Relaxed structures: I-4 Ni3P(110) on I4/mmm Sr4P2O(110)

2 cells of Ni3P(110) on 1 of Sr4P2O(110), with [1-11] along [1-10]; the film is strained by +4.1% and −3.8% in the plane and +0.1% along its normal. The learned potential PET-MAD placed the film on the substrate, for up to three pairs of terminations. DFT then relaxed up to 6 Å on each side of the interface, with the rest of the substrate held and the rest of the film rigid, and the same atoms of each slab alone.

The interface (48 Ni, 7 O, 30 P and 28 Sr atoms), relaxed in r2SCAN+rVV10:
113
Lattice="6.7825 0 0 -3.3913 7.9737 0 0 0 50.4" pbc="T T F"
Sr 1.264 7.965 7.531
O 3.233 7.956 8.825
P 3.565 2.25 9.134
P 0.169 5.714 9.142
Sr 0.074 2.724 9.159
Sr 3.473 5.25 9.161
Sr 1.862 -0.001 10.314
Sr 1.859 7.972 10.788
P 0.07 2.173 12.33
Sr 3.347 2.754 12.331
Sr -0.043 5.218 12.331
P 3.462 5.798 12.334
O -0.016 7.972 12.276
Sr 1.696 0 13.974
Sr 5.087 0 13.974
O 0 0 15.67
P 3.391 2.155 15.67
Sr 0 2.791 15.67
Sr 3.391 5.183 15.67
P 0 5.819 15.67
Sr 1.696 0 17.366
Sr 5.087 0 17.366
O 3.391 0 19.061
P 0 2.155 19.061
Sr 3.391 2.791 19.061
Sr 0 5.183 19.061
P 3.391 5.819 19.061
Sr 1.696 0 20.757
Sr 5.087 0 20.757
O 0 0 22.453
P 3.391 2.155 22.453
Sr 0 2.791 22.453
Sr 3.391 5.183 22.453
P 0 5.819 22.453
Sr 1.696 0 24.148
Sr 5.087 0 24.148
P 0.073 2.191 25.71
Sr 3.281 2.781 25.715
P 3.464 5.818 25.823
O 3.393 0.162 25.872
Sr -0.057 5.157 25.869
Sr 5.359 0.113 27.26
Sr 1.929 0.031 27.82
P 0.124 5.617 29.012
O -0.029 0.079 29.104
Sr 3.577 5.241 29.123
P 3.375 2.23 29.397
Sr 0.226 2.603 29.55
Sr 1.46 7.874 30.43
Ni -0.389 5.756 31.162
Ni 2.697 1.942 31.758
Ni 4.186 5.913 32.092
P -1.074 7.598 32.202
Ni 5.33 2.105 32.343
Ni 1.891 4.452 32.331
P 4.003 3.748 32.387
Ni 0.245 0.33 32.527
P 0.674 2.558 32.758
P 2.27 6.53 32.944
Ni -0.659 4.325 33.097
Ni 4.222 0.155 33.258
Ni 1.962 1.088 34.068
Ni 3.534 5.02 34.204
Ni -1.243 6.563 34.175
Ni 3.873 2.54 34.282
Ni -0.567 1.859 34.62
Ni 1.014 5.854 34.622
Ni 1.387 3.469 34.672
Ni 3.07 7.437 34.782
Ni -1.093 4.338 35.511
Ni 3.976 0.36 35.622
P -1.616 7.848 35.884
P 3.497 3.836 35.957
Ni 2.278 2.004 36.521
P 0.157 2.846 36.456
P 1.841 6.807 36.499
Ni 3.999 5.974 36.553
Ni -0.314 6.306 36.834
Ni -0.105 0.648 36.91
Ni 4.801 2.323 36.858
Ni 1.58 4.603 36.895
Ni 1.886 0.025 38.209
Ni 4.516 0.133 38.223
Ni 3.582 4.011 38.209
Ni -0.57 4.12 38.223
P 3.227 1.804 38.625
Ni 1.005 2.341 38.591
P -1.86 5.791 38.625
Ni 2.7 6.328 38.591
P 6.557 0.51 39.139
P 1.47 4.497 39.139
Ni 5.215 2.258 39.441
Ni 0.128 6.245 39.441
Ni 2.699 3.029 40.383
Ni -2.388 7.016 40.383
Ni 3.002 0.603 40.51
Ni 4.698 4.589 40.51
Ni 0.216 3.889 40.777
Ni 1.912 7.876 40.777
Ni 0.518 1.488 40.871
Ni 2.213 5.475 40.871
Ni 4.945 2.386 41.837
Ni -0.142 6.372 41.837
P 2.831 1.888 42.347
P -2.256 5.874 42.347
Ni 1.475 0.085 42.668
Ni 3.171 4.072 42.668
P 6.215 0.88 42.767
P 1.128 4.866 42.767
Ni 4.12 0.307 42.889
Ni 0.911 2.643 42.936
Ni -0.967 4.294 42.889
Ni 2.607 6.63 42.936

The slab of I4/mmm Sr4P2O(110) alone (7 O, 14 P and 28 Sr atoms), relaxed in r2SCAN+rVV10:
49
Lattice="6.7825 0 0 -3.3913 7.9737 0 0 0 38.4" pbc="T T F"
Sr 1.264 7.965 7.671
O 3.233 7.956 8.965
P 3.565 2.25 9.274
Sr 0.074 2.724 9.299
Sr 3.473 5.25 9.301
P 0.169 5.714 9.282
Sr 1.862 -0.001 10.454
Sr 1.859 7.972 10.928
O -0.016 7.972 12.416
P 0.07 2.173 12.47
Sr 3.347 2.754 12.471
Sr -0.043 5.218 12.471
P 3.462 5.798 12.474
Sr 1.696 0 14.114
Sr 5.087 0 14.114
O 0 0 15.81
P 3.391 2.155 15.81
Sr 0 2.791 15.81
Sr 3.391 5.183 15.81
P 0 5.819 15.81
Sr 1.696 0 17.506
Sr 5.087 0 17.506
O 3.391 0 19.201
P 0 2.155 19.201
Sr 3.391 2.791 19.201
Sr 0 5.183 19.201
P 3.391 5.819 19.201
Sr 1.696 0 20.897
Sr 5.087 0 20.897
O 0 0 22.593
P 3.391 2.155 22.593
Sr 0 2.791 22.593
Sr 3.391 5.183 22.593
P 0 5.819 22.593
Sr 1.696 0 24.288
Sr 5.087 0 24.288
P 0.069 2.163 25.936
Sr 3.341 2.753 25.927
Sr -0.05 5.22 25.926
P 3.462 5.81 25.936
O 3.371 -0.001 26
Sr 1.854 7.972 27.483
Sr -1.537 7.973 27.961
P 3.581 2.243 29.128
Sr 0.05 2.739 29.072
Sr 3.442 5.232 29.073
P 0.19 5.728 29.127
O 3.224 7.973 29.458
Sr 1.265 7.972 30.74

The strained slab of I-4 Ni3P(110) alone (48 Ni and 16 P atoms), relaxed in r2SCAN+rVV10:
64
Lattice="6.7825 0 0 -3.3913 7.9737 0 0 0 24" pbc="T T F"
Ni 2.603 1.969 6.579
Ni -2.483 5.955 6.579
Ni 5.317 2.106 6.66
P 4.021 3.75 6.741
Ni 0.23 6.093 6.66
P -1.065 7.737 6.741
Ni 0.261 0.384 6.923
Ni 1.956 4.37 6.923
P 0.593 2.608 7.184
P 2.289 6.595 7.184
Ni 4.316 0.262 7.641
Ni -0.771 4.248 7.641
Ni 1.881 1.03 8.654
Ni 3.876 2.553 8.699
Ni 3.577 5.017 8.654
Ni -1.21 6.54 8.699
Ni -0.602 1.849 9.03
Ni 1.094 5.836 9.03
Ni 1.384 3.422 9.149
Ni 3.08 7.409 9.149
Ni 3.997 0.33 10.027
Ni -1.089 4.317 10.027
P 3.493 3.819 10.395
P -1.594 7.805 10.395
P 0.156 2.797 10.906
P 1.852 6.784 10.906
Ni 2.292 1.981 10.998
Ni 3.987 5.968 10.998
Ni -0.122 0.601 11.345
Ni 4.792 2.294 11.307
Ni 1.573 4.588 11.345
Ni -0.295 6.28 11.307
Ni 4.504 0.105 12.673
Ni 3.57 3.984 12.659
Ni -0.583 4.092 12.673
Ni -1.517 7.971 12.659
Ni 0.993 2.314 13.041
Ni 2.688 6.301 13.041
P 3.215 1.776 13.075
P -1.872 5.763 13.075
P 6.545 0.483 13.588
P 1.458 4.47 13.588
Ni 5.203 2.231 13.891
Ni 0.116 6.218 13.891
Ni 2.687 3.002 14.833
Ni -2.4 6.989 14.833
Ni 2.99 0.575 14.96
Ni 4.686 4.562 14.96
Ni 0.204 3.862 15.227
Ni 1.899 7.849 15.227
Ni 0.506 1.461 15.321
Ni 2.201 5.448 15.321
Ni 4.933 2.358 16.287
Ni -0.154 6.345 16.287
P 2.819 1.86 16.797
P -2.268 5.847 16.797
Ni 1.463 0.057 17.117
Ni 3.158 4.044 17.117
P 6.202 0.852 17.217
P 1.116 4.839 17.217
Ni 4.107 0.279 17.338
Ni -0.98 4.266 17.338
Ni 0.899 2.616 17.386
Ni 2.594 6.603 17.386
